Relaxed surfaces of Hf3C2Au2 (R-3m)

Miller indices refer to the conventional cell with roughly a = 3.3 Å, c = 34.6 Å. A slab's termination, or an adsorbate's site, needn't be the most stable one. Unless it was free, the lattice is the bulk crystal's, which may come from another functional.

A (0001) slab with F added as an adsorbate (Au8C8FHf12), relaxed in r2SCAN with the first 16 atoms held:
29
Lattice="6.6454 0 0 -3.3227 5.7551 0 0 0 24.3307" pbc="T T F"
Au 0 0 6.3
Au 3.323 0 6.3
Au -1.661 2.878 6.3
Au 1.661 2.878 6.3
Hf 0 1.918 8.384
Hf 3.323 1.918 8.384
Hf -1.661 4.796 8.384
Hf 1.661 4.796 8.384
C 1.661 0.959 9.53
C 4.984 0.959 9.53
C 0 3.837 9.53
C 3.323 3.837 9.53
Hf 0 0 10.915
Hf 3.323 0 10.915
Hf -1.661 2.878 10.915
Hf 1.661 2.878 10.915
C 0 1.918 12.293
C 3.323 1.919 12.303
C -1.662 4.795 12.303
C 1.662 4.795 12.303
Hf 1.663 0.958 13.442
Hf 4.982 0.958 13.442
Hf 0 3.839 13.442
Hf 3.323 3.837 13.515
Au 3.323 0 15.519
Au 0 0.073 15.529
Au -1.598 2.841 15.529
Au 1.598 2.841 15.529
F 0 1.918 17.09

A (0001) slab with F added as an adsorbate (Au8C8FHf12), relaxed in r2SCAN with the first 16 atoms held:
29
Lattice="6.6454 0 0 -3.3227 5.7551 0 0 0 24.3307" pbc="T T F"
Au 0 0 6.3
Au 3.323 0 6.3
Au -1.661 2.878 6.3
Au 1.661 2.878 6.3
Hf 0 1.918 8.384
Hf 3.323 1.918 8.384
Hf -1.661 4.796 8.384
Hf 1.661 4.796 8.384
C 1.661 0.959 9.53
C 4.984 0.959 9.53
C 0 3.837 9.53
C 3.323 3.837 9.53
Hf 0 0 10.915
Hf 3.323 0 10.915
Hf -1.661 2.878 10.915
Hf 1.661 2.878 10.915
C -0.005 1.921 12.302
C 3.328 1.921 12.302
C -1.661 4.79 12.302
C 1.661 4.796 12.3
Hf 1.661 0.959 13.417
Hf 4.984 0.938 13.474
Hf 0.02 3.847 13.476
Hf 3.303 3.847 13.476
Au 0.085 0.049 15.528
Au 3.238 0.049 15.528
Au 1.661 2.775 15.526
Au -1.661 2.877 15.532
F 1.661 0.997 17.147
